Relaxed point defects in NbN (P63/mmc)

Each is one defect in a periodic cell, named by the atoms that it adds and removes. Nearby atoms may have rearranged, and its site needn't be the most stable one. Unless it was free, the lattice is the bulk crystal's, which may come from another functional.

Re in place of one Nb atom (N32Nb31Re), relaxed in r2SCAN:
64
Lattice="7.4244 2.5719 -5.5804 -1.4849 7.7156 -5.5804 -1.4849 7.7156 5.5804" pbc="T T T"
Nb 4.463 9.44 -9.766
N 4.454 7.727 -8.375
N 2.977 10.292 -8.372
N 4.501 12.833 -8.397
Nb 2.971 8.573 -6.974
Nb 5.94 8.57 -6.974
Nb 4.451 11.141 -6.967
N 2.982 5.14 -5.576
N 5.986 5.117 -5.553
N 1.48 7.718 -5.576
N 4.464 7.707 -5.576
N 2.96 10.281 -5.576
N 4.452 12.861 -5.581
Nb 1.485 4.287 -4.185
Nb 4.466 4.29 -4.185
Nb 5.942 6.847 -4.185
Nb -0.009 6.867 -4.185
Nb 2.972 6.857 -4.185
Re -1.484 9.43 -4.185
Nb 1.473 9.434 -4.185
Nb 4.454 9.43 -4.185
Nb -0.004 11.99 -4.185
Nb 2.964 12.002 -4.185
Nb 1.483 14.575 -4.185
Nb 4.452 14.579 -4.185
N 1.486 2.573 -2.789
N 2.982 5.14 -2.795
N 0 5.156 -2.795
N 1.48 7.718 -2.794
N 4.464 7.707 -2.795
N -1.485 7.769 -2.818
N -0.046 10.261 -2.818
N 2.96 10.281 -2.795
N -1.485 12.85 -2.792
N 1.475 12.854 -2.794
N 4.452 12.861 -2.79
Nb 0.002 3.434 -1.404
Nb 2.973 3.431 -1.396
Nb 1.485 6 -1.396
Nb 4.453 6.002 -1.392
Nb 0.006 8.569 -1.388
Nb 2.971 8.573 -1.396
Nb 5.94 8.57 -1.396
Nb 1.488 11.146 -1.394
Nb 4.451 11.141 -1.404
Nb -1.483 11.15 -1.386
Nb 0 13.716 -1.394
Nb 2.968 13.718 -1.398
N 0 0.053 0.028
N 1.439 2.545 0.028
N -0.001 5.135 0.002
N 2.96 5.139 0.004
N -1.485 7.715 -0.002
N 1.484 7.716 0.001
N 4.454 7.727 0.004
N 0.001 10.288 -0.002
N 2.977 10.292 0.002
N -1.485 12.871 0.004
Nb -0.001 6.855 1.395
Nb -1.488 9.432 1.395
Nb 1.487 9.432 1.395
N -1.485 7.715 2.792
N 1.484 7.716 2.789
Nb 0.006 8.569 4.178
